Relaxed structures: P4/mbm Mo3B2(110) on R-3m As(0001)

4 cells of Mo3B2(110) on 9 of As(0001), with [001] along [10-10]; the film is strained by +3.8% and −0.3% in the plane and −1.0% along its normal. The learned potential PET-MAD placed the film on the substrate, for up to three pairs of terminations. DFT then relaxed up to 6 Å on each side of the interface, with the rest of the substrate held and the rest of the film rigid, and the same atoms of each slab alone.

The interface (72 As, 48 B and 72 Mo atoms), relaxed in r2SCAN+rVV10:
192
Lattice="0 6.5218 0 -16.9441 -3.2609 0 0 0 40.32" pbc="T T F"
As -16.939 -3.258 7.248
As -15.056 0.003 7.248
As -11.291 0.003 7.248
As -7.526 0.003 7.248
As -3.76 0.003 7.248
As -13.174 3.264 7.248
As -9.409 3.264 7.248
As -5.643 3.264 7.248
As -1.878 3.264 7.248
As -15.057 -2.171 8.541
As -11.292 -2.171 8.541
As -16.94 1.09 8.541
As -13.175 1.09 8.541
As -9.409 1.09 8.541
As -5.644 1.09 8.541
As -1.879 1.09 8.541
As -7.527 4.351 8.541
As -3.761 4.351 8.541
As -13.178 -1.087 10.839
As -9.413 -1.087 10.839
As -5.647 -1.087 10.839
As -15.061 2.174 10.839
As -11.295 2.174 10.839
As -7.53 2.174 10.839
As -3.765 2.174 10.839
As 0.001 2.174 10.839
As -1.882 5.435 10.839
As -15.061 0 12.119
As -11.296 0 12.119
As -7.531 0 12.119
As -3.765 0 12.119
As 0 0 12.119
As -13.179 3.261 12.119
As -9.413 3.261 12.119
As -5.648 3.261 12.119
As -1.883 3.261 12.119
As -15.061 -2.174 14.411
As -11.296 -2.174 14.411
As -13.179 1.087 14.411
As -9.413 1.087 14.411
As -5.648 1.087 14.411
As -1.883 1.087 14.411
As -7.531 4.348 14.411
As -3.765 4.348 14.411
As 0 4.348 14.411
As -16.941 -1.075 15.701
As -13.179 -1.08 15.702
As -9.398 -1.091 15.714
As -7.527 2.149 15.681
As -11.309 2.166 15.689
As -3.762 2.174 15.707
As -5.647 5.434 15.718
As -1.884 5.434 15.709
As -15.098 2.207 15.764
As -9.078 3.268 17.831
As -15.493 -1.183 18.139
As -16.242 3.093 18.105
As -11.206 -0.14 18.256
As -7.333 0.186 18.475
As -6.758 3.445 18.528
As -9.463 1.24 19.278
As -4.03 1.684 19.513
As -1.626 1.767 19.508
As -1.611 4.929 19.505
As -4.013 5.054 19.479
As -10.147 -1.925 19.587
As -13.17 0.108 19.69
As -12.9 3.353 19.695
As -7.032 5.089 20.398
As -6.94 1.839 20.482
As -15.598 1.862 20.484
As -15.585 -1.48 20.6
Mo -2.809 0.088 21.355
Mo -2.847 3.374 21.373
Mo -11.185 0.087 21.476
Mo -11.149 3.356 21.529
Mo -13.372 -1.552 21.719
Mo -13.367 1.782 21.672
Mo -9.077 -1.497 21.836
Mo -9.114 1.735 21.796
Mo -4.92 1.738 21.888
Mo -0.725 1.742 21.89
Mo -4.951 5.026 21.854
Mo -0.707 4.981 21.881
Mo -15.513 0.126 22.679
Mo -7.02 0.126 22.732
Mo -15.527 3.348 22.651
Mo -7.036 3.393 22.733
B -11.249 -1.515 23.076
B -11.263 1.701 23.065
B -2.812 1.733 23.079
B -2.815 4.992 23.077
B -16.462 -1.518 24.011
B -14.52 -1.526 23.968
B -8.001 -1.507 24.031
Mo -12.739 0.094 23.967
Mo -9.777 0.125 24.009
Mo -4.269 0.097 23.973
Mo -1.322 0.091 23.962
B -16.465 1.734 24.019
B -14.513 1.74 23.97
B -6.065 1.748 24.04
B -8 1.755 24.019
Mo -12.72 3.358 23.963
Mo -9.779 3.375 24.019
Mo -4.284 3.384 23.976
Mo -1.332 3.358 23.967
B -6.062 5.012 24.039
B -11.267 -1.517 24.927
B -11.273 1.73 24.926
B -2.797 1.734 24.949
B -2.795 4.997 24.949
Mo -15.497 3.377 25.437
Mo -15.493 0.11 25.457
Mo -7.022 0.121 25.478
Mo -7.021 3.378 25.484
Mo -13.387 -1.519 26.089
Mo -9.142 -1.519 26.119
Mo -13.39 1.738 26.092
Mo -9.143 1.74 26.119
Mo -4.908 1.741 26.123
Mo -0.667 1.74 26.113
Mo -4.909 5.004 26.127
Mo -0.667 4.999 26.116
Mo -11.262 0.112 26.742
Mo -2.79 0.112 26.742
Mo -11.262 3.373 26.742
Mo -2.79 3.373 26.742
B -15.498 -1.52 27.248
B -15.498 1.741 27.248
B -7.026 1.741 27.248
B -7.026 5.002 27.248
B -12.214 -1.519 28.196
B -10.31 -1.519 28.196
Mo -14.041 0.115 28.194
Mo -8.486 0.106 28.197
Mo -5.569 0.115 28.194
Mo -0.014 0.106 28.197
B -12.214 1.742 28.196
B -10.31 1.742 28.196
B -3.743 1.742 28.196
B -1.838 1.742 28.196
Mo -14.041 3.376 28.194
Mo -8.486 3.367 28.197
Mo -5.569 3.376 28.194
Mo -0.014 3.367 28.197
B -3.743 5.002 28.196
B -1.838 5.003 28.196
B -15.499 -1.52 29.128
B -15.499 1.741 29.128
B -7.027 1.741 29.128
B -7.027 5.002 29.128
Mo -11.263 0.11 29.656
Mo -2.791 0.11 29.656
Mo -11.263 3.371 29.656
Mo -2.791 3.371 29.656
Mo -13.377 -1.521 30.301
Mo -9.148 -1.521 30.302
Mo -13.377 1.74 30.301
Mo -9.148 1.74 30.302
Mo -4.905 1.74 30.301
Mo -0.676 1.74 30.302
Mo -4.905 5 30.301
Mo -0.676 5.001 30.302
Mo -15.499 0.111 30.976
Mo -7.027 0.111 30.976
Mo -15.499 3.372 30.976
Mo -7.027 3.372 30.976
B -11.263 -1.524 31.368
B -11.263 1.737 31.368
B -2.791 1.737 31.368
B -2.791 4.998 31.368
B -16.393 -1.52 32.292
B -14.606 -1.517 32.297
B -7.921 -1.52 32.292
B -16.393 1.74 32.292
B -14.606 1.744 32.297
B -7.921 1.74 32.292
B -6.134 1.744 32.297
B -6.134 5.005 32.297
Mo -12.703 0.109 32.355
Mo -9.826 0.104 32.355
Mo -4.231 0.109 32.355
Mo -1.354 0.104 32.355
Mo -12.703 3.37 32.355
Mo -9.826 3.365 32.355
Mo -4.231 3.37 32.355
Mo -1.354 3.365 32.355
B -11.263 -1.523 33.069
B -11.263 1.737 33.069
B -2.791 1.737 33.069
B -2.791 4.998 33.069

The strained slab of P4/mbm Mo3B2(110) alone (48 B and 72 Mo atoms), relaxed in r2SCAN+rVV10:
120
Lattice="0 6.5218 0 -16.9441 -3.2609 0 0 0 25.6" pbc="T T F"
Mo -11.192 0.071 7.039
Mo -2.72 0.071 7.039
Mo -11.192 3.332 7.039
Mo -2.72 3.332 7.039
Mo -13.286 -1.56 7.376
Mo -9.098 -1.558 7.376
Mo -13.286 1.701 7.376
Mo -9.098 1.703 7.376
Mo -4.814 1.701 7.376
Mo -0.626 1.703 7.376
Mo -4.814 4.961 7.376
Mo -0.626 4.964 7.376
Mo -15.428 0.071 8.165
Mo -6.956 0.071 8.165
Mo -15.428 3.331 8.165
Mo -6.956 3.331 8.165
B -11.192 -1.56 8.607
B -11.192 1.701 8.607
B -2.72 1.701 8.607
B -2.72 4.962 8.607
B -16.392 -1.559 9.478
B -14.465 -1.56 9.478
Mo -12.673 0.072 9.501
Mo -9.711 0.069 9.502
Mo -4.201 0.072 9.501
Mo -1.239 0.069 9.502
B -16.392 1.702 9.478
B -14.465 1.701 9.478
B -7.92 1.702 9.478
B -5.993 1.701 9.478
Mo -12.673 3.333 9.501
Mo -9.711 3.33 9.502
Mo -4.201 3.333 9.501
Mo -1.239 3.33 9.502
B -7.92 4.963 9.478
B -5.993 4.961 9.478
B -11.192 -1.56 10.457
B -11.192 1.701 10.457
B -2.72 1.701 10.457
B -2.72 4.962 10.457
Mo -15.429 0.071 10.977
Mo -6.956 0.071 10.977
Mo -15.429 3.332 10.977
Mo -6.956 3.332 10.977
Mo -13.318 -1.559 11.603
Mo -9.066 -1.56 11.604
Mo -13.318 1.702 11.603
Mo -9.066 1.7 11.604
Mo -4.846 1.702 11.603
Mo -0.594 1.7 11.604
Mo -4.846 4.963 11.603
Mo -0.594 4.961 11.604
Mo -11.192 0.072 12.245
Mo -2.72 0.072 12.245
Mo -11.192 3.333 12.245
Mo -2.72 3.333 12.245
B -15.428 -1.56 12.752
B -15.428 1.701 12.752
B -6.956 1.701 12.752
B -6.956 4.962 12.752
Mo -16.887 -3.195 13.7
B -12.144 -1.56 13.7
B -10.24 -1.559 13.7
Mo -16.887 0.065 13.7
Mo -13.971 0.075 13.698
Mo -8.415 0.066 13.7
Mo -5.499 0.075 13.698
B -12.144 1.701 13.7
B -10.24 1.702 13.7
B -3.672 1.701 13.7
B -1.768 1.702 13.7
Mo -13.971 3.335 13.698
Mo -8.415 3.326 13.7
Mo -5.499 3.335 13.698
B -3.672 4.962 13.7
B -1.768 4.963 13.7
B -15.429 -1.56 14.632
B -15.429 1.701 14.632
B -6.956 1.701 14.632
B -6.956 4.962 14.632
Mo -11.193 0.07 15.16
Mo -2.721 0.07 15.16
Mo -11.193 3.331 15.16
Mo -2.721 3.331 15.16
Mo -13.307 -1.562 15.805
Mo -9.078 -1.561 15.806
Mo -13.307 1.699 15.805
Mo -9.078 1.7 15.806
Mo -4.835 1.699 15.805
Mo -0.606 1.7 15.806
Mo -4.835 4.96 15.805
Mo -0.606 4.96 15.806
Mo -15.429 0.071 16.48
Mo -6.957 0.071 16.48
Mo -15.429 3.332 16.48
Mo -6.957 3.332 16.48
B -11.193 -1.564 16.872
B -11.193 1.697 16.872
B -2.721 1.697 16.872
B -2.721 4.958 16.872
B -16.323 -1.561 17.796
B -14.536 -1.557 17.801
B -16.323 1.7 17.796
B -14.536 1.704 17.801
B -7.851 1.7 17.796
B -6.064 1.704 17.801
B -7.851 4.961 17.796
B -6.064 4.965 17.801
Mo -12.633 0.069 17.859
Mo -9.756 0.064 17.859
Mo -4.161 0.069 17.859
Mo -1.284 0.064 17.859
Mo -12.633 3.33 17.859
Mo -9.756 3.325 17.859
Mo -4.161 3.33 17.859
Mo -1.284 3.325 17.859
B -11.193 -1.564 18.573
B -11.193 1.697 18.573
B -2.721 1.697 18.573
B -2.721 4.958 18.573

The interface (72 As, 48 B and 72 Mo atoms), relaxed in r2SCAN+rVV10:
192
Lattice="0 6.5218 0 -16.9441 -3.2609 0 0 0 38.4" pbc="T T F"
As -16.939 -3.258 6.661
As -15.056 0.003 6.661
As -11.291 0.003 6.661
As -7.526 0.003 6.661
As -3.76 0.003 6.661
As -13.174 3.264 6.661
As -9.409 3.264 6.661
As -5.643 3.264 6.661
As -1.878 3.264 6.661
As -15.057 -2.171 7.955
As -11.292 -2.171 7.955
As -16.94 1.09 7.955
As -13.175 1.09 7.955
As -9.409 1.09 7.955
As -5.644 1.09 7.955
As -1.879 1.09 7.955
As -7.527 4.351 7.955
As -3.761 4.351 7.955
As -13.178 -1.087 10.253
As -9.413 -1.087 10.253
As -5.647 -1.087 10.253
As -15.061 2.174 10.253
As -11.295 2.174 10.253
As -7.53 2.174 10.253
As -3.765 2.174 10.253
As 0.001 2.174 10.253
As -1.882 5.435 10.253
As -15.061 0 11.533
As -11.296 0 11.533
As -7.531 0 11.533
As -3.765 0 11.533
As 0 0 11.533
As -13.179 3.261 11.533
As -9.413 3.261 11.533
As -5.648 3.261 11.533
As -1.883 3.261 11.533
As -15.061 -2.174 13.824
As -11.296 -2.174 13.824
As -13.179 1.087 13.824
As -9.413 1.087 13.824
As -5.648 1.087 13.824
As -1.883 1.087 13.824
As -7.531 4.348 13.824
As -3.765 4.348 13.824
As 0 4.348 13.824
As -13.173 -1.063 15.113
As -9.416 -1.087 15.111
As -5.642 -1.056 15.134
As -11.294 2.167 15.12
As -7.532 2.182 15.108
As -3.767 2.181 15.11
As -0.001 2.155 15.107
As -1.874 5.439 15.098
As -15.101 2.187 15.155
As -15.286 -0.123 17.291
As -3.638 0.035 17.306
As -5.354 3.37 17.326
As -0.001 6.444 17.304
As -7.35 0.216 17.397
As -13.217 3.064 17.351
As -1.788 3.235 17.679
As -5.446 1.25 18.51
As -15.11 -2.19 18.591
As -13.647 1.037 18.693
As -16.91 1.119 18.83
As -3.573 4.463 18.797
As -6.821 4.736 18.799
As -1.831 0.995 18.859
As -11.797 -0.536 19.014
As -8.935 1.295 19.038
As -9.26 4.563 18.951
As -11.891 3.094 19.375
B -14.415 -1.914 20.527
B -14.421 1.386 20.52
B -5.776 1.369 20.506
B -5.827 4.736 20.544
Mo -9.989 -0.223 20.81
Mo -9.925 2.988 20.835
Mo -1.644 2.976 20.905
Mo -1.636 -0.242 21.002
Mo -12.339 -1.859 21.218
Mo -12.293 1.399 21.241
Mo -16.456 -1.881 21.33
Mo -16.463 1.366 21.294
Mo -7.848 1.39 21.322
Mo -3.739 1.387 21.348
Mo -3.768 4.637 21.295
Mo -7.911 4.665 21.353
Mo -14.369 -0.254 22.128
Mo -14.387 2.985 22.14
Mo -5.833 3.017 22.119
Mo -5.829 -0.22 22.157
B -10.112 -1.897 22.473
B -10.085 1.367 22.501
B -1.62 1.384 22.563
B -1.633 4.605 22.561
Mo -11.55 -0.272 23.412
Mo -8.604 -0.265 23.434
Mo -11.574 2.974 23.38
Mo -8.597 3.006 23.446
Mo -3.117 3.014 23.449
Mo -0.145 3.002 23.442
B -15.328 -1.891 23.506
B -13.354 -1.899 23.475
Mo -3.107 -0.261 23.474
B -15.325 1.364 23.51
B -13.346 1.36 23.469
B -6.83 1.385 23.523
B -4.856 1.388 23.52
B -6.817 4.642 23.52
B -4.875 4.642 23.515
Mo -0.141 6.259 23.473
B -10.101 -1.893 24.386
B -10.097 1.37 24.388
B -1.621 1.377 24.425
B -1.62 4.628 24.422
Mo -14.322 -0.268 24.918
Mo -5.857 -0.247 24.941
Mo -14.312 2.999 24.918
Mo -5.854 3.007 24.919
Mo -16.451 -1.887 25.586
Mo -12.2 -1.898 25.56
Mo -16.451 1.368 25.59
Mo -12.199 1.373 25.567
Mo -7.987 1.372 25.59
Mo -3.725 1.379 25.594
Mo -7.982 4.636 25.584
Mo -3.728 4.632 25.595
Mo -10.091 -0.257 26.219
Mo -1.619 -0.257 26.219
Mo -10.091 3.004 26.219
Mo -1.619 3.004 26.219
B -14.326 -1.889 26.725
B -14.326 1.372 26.725
B -5.854 1.372 26.725
B -5.854 4.633 26.725
Mo -15.784 -0.256 27.638
Mo -12.871 -0.259 27.637
Mo -7.312 -0.256 27.638
Mo -4.399 -0.259 27.637
Mo -15.784 3.005 27.638
Mo -12.871 3.002 27.637
Mo -7.312 3.005 27.638
Mo -4.399 3.002 27.637
B -11.037 -1.888 27.673
B -11.037 1.373 27.673
B -9.143 1.374 27.673
B -2.564 1.373 27.673
B -0.671 1.374 27.673
B -9.143 4.634 27.673
B -2.564 4.633 27.673
B -0.671 4.634 27.673
B -14.325 -1.888 28.61
B -14.325 1.373 28.61
B -5.853 1.373 28.61
B -5.853 4.634 28.61
Mo -10.091 -0.258 29.099
Mo -1.619 -0.258 29.099
Mo -10.091 3.003 29.099
Mo -1.619 3.003 29.099
Mo -16.48 -1.889 29.793
Mo -12.173 -1.889 29.793
Mo -16.48 1.372 29.793
Mo -12.173 1.372 29.793
Mo -8.008 1.372 29.793
Mo -3.701 1.372 29.793
Mo -8.008 4.633 29.793
Mo -3.701 4.633 29.793
Mo -14.327 -0.257 30.427
Mo -5.855 -0.257 30.427
Mo -14.327 3.003 30.427
Mo -5.855 3.003 30.427
B -10.094 -1.891 31.045
B -10.094 1.37 31.045
B -1.622 1.37 31.045
B -1.622 4.631 31.045
Mo -11.665 -0.263 31.693
Mo -8.52 -0.26 31.689
Mo -3.193 -0.263 31.693
Mo -11.665 2.998 31.693
Mo -8.52 3.001 31.689
Mo -3.193 2.998 31.693
Mo -0.048 3.001 31.689
Mo -0.048 6.262 31.689
B -15.245 -1.89 31.76
B -13.409 -1.887 31.764
B -15.245 1.371 31.76
B -13.409 1.374 31.764
B -6.774 1.371 31.76
B -4.936 1.374 31.764
B -6.774 4.631 31.76
B -4.936 4.635 31.764

The strained slab of P4/mbm Mo3B2(110) alone (48 B and 72 Mo atoms), relaxed in r2SCAN+rVV10:
120
Lattice="0 6.5218 0 -16.9441 -3.2609 0 0 0 25.6" pbc="T T F"
B -14.321 -1.913 7.207
B -14.321 1.347 7.207
B -5.849 1.347 7.207
B -5.849 4.608 7.207
Mo -10.086 -0.283 7.611
Mo -1.614 -0.283 7.611
Mo -10.086 2.978 7.611
Mo -1.614 2.978 7.611
Mo -16.419 -1.913 7.889
Mo -12.225 -1.913 7.889
Mo -16.419 1.348 7.889
Mo -12.225 1.347 7.889
Mo -7.947 1.348 7.889
Mo -3.753 1.347 7.889
Mo -7.947 4.609 7.889
Mo -3.753 4.608 7.889
Mo -14.322 -0.283 8.716
Mo -5.85 -0.283 8.716
Mo -14.322 2.978 8.716
Mo -5.85 2.978 8.716
B -10.086 -1.913 9.167
B -10.086 1.348 9.167
B -1.614 1.348 9.167
B -1.614 4.609 9.167
B -15.306 -1.913 10.101
B -13.337 -1.914 10.101
Mo -11.576 -0.281 10.06
Mo -8.596 -0.284 10.06
Mo -3.104 -0.281 10.06
B -15.306 1.348 10.101
B -13.337 1.347 10.101
B -6.834 1.348 10.101
B -4.865 1.347 10.101
Mo -11.576 2.98 10.06
Mo -8.596 2.977 10.06
Mo -3.104 2.98 10.06
Mo -0.124 2.977 10.06
B -6.834 4.609 10.101
B -4.865 4.607 10.101
Mo -0.124 6.238 10.06
B -10.086 -1.913 11.01
B -10.086 1.348 11.01
B -1.614 1.348 11.01
B -1.614 4.609 11.01
Mo -14.322 -0.283 11.535
Mo -5.85 -0.283 11.535
Mo -14.322 2.978 11.535
Mo -5.85 2.978 11.535
Mo -16.447 -1.913 12.195
Mo -12.197 -1.913 12.195
Mo -16.447 1.347 12.195
Mo -12.197 1.348 12.195
Mo -7.974 1.347 12.195
Mo -3.724 1.348 12.195
Mo -7.974 4.608 12.195
Mo -3.724 4.609 12.195
Mo -10.086 -0.282 12.828
Mo -1.614 -0.282 12.828
Mo -10.086 2.979 12.828
Mo -1.614 2.979 12.828
B -14.322 -1.914 13.334
B -14.322 1.347 13.334
B -5.849 1.347 13.334
B -5.849 4.608 13.334
Mo -15.779 -0.281 14.247
Mo -12.867 -0.284 14.246
Mo -7.307 -0.281 14.247
Mo -4.395 -0.284 14.246
Mo -15.779 2.979 14.247
Mo -12.867 2.977 14.246
Mo -7.307 2.979 14.247
Mo -4.395 2.977 14.246
B -11.032 -1.914 14.282
B -11.032 1.347 14.282
B -9.139 1.348 14.282
B -2.56 1.347 14.282
B -0.667 1.348 14.282
B -9.139 4.609 14.282
B -2.56 4.608 14.282
B -0.667 4.609 14.282
B -14.321 -1.913 15.219
B -14.321 1.348 15.219
B -5.848 1.348 15.219
B -5.848 4.609 15.219
Mo -10.087 -0.283 15.708
Mo -1.615 -0.283 15.708
Mo -10.087 2.978 15.708
Mo -1.615 2.978 15.708
Mo -16.475 -1.914 16.401
Mo -12.168 -1.915 16.402
Mo -16.475 1.347 16.401
Mo -12.168 1.346 16.402
Mo -8.003 1.347 16.401
Mo -3.696 1.346 16.402
Mo -8.003 4.608 16.401
Mo -3.696 4.607 16.402
Mo -14.322 -0.283 17.035
Mo -5.85 -0.283 17.035
Mo -14.322 2.978 17.035
Mo -5.85 2.978 17.035
B -10.089 -1.916 17.654
B -10.089 1.344 17.654
B -1.617 1.344 17.654
B -1.617 4.605 17.654
Mo -11.66 -0.288 18.302
Mo -8.515 -0.285 18.298
Mo -3.188 -0.288 18.302
Mo -11.66 2.973 18.302
Mo -8.515 2.976 18.298
Mo -3.188 2.973 18.302
Mo -0.043 2.975 18.298
Mo -0.043 6.236 18.298
B -15.241 -1.916 18.368
B -13.404 -1.912 18.373
B -15.241 1.345 18.368
B -13.404 1.349 18.373
B -6.769 1.345 18.368
B -4.932 1.349 18.373
B -6.769 4.606 18.368
B -4.932 4.61 18.373
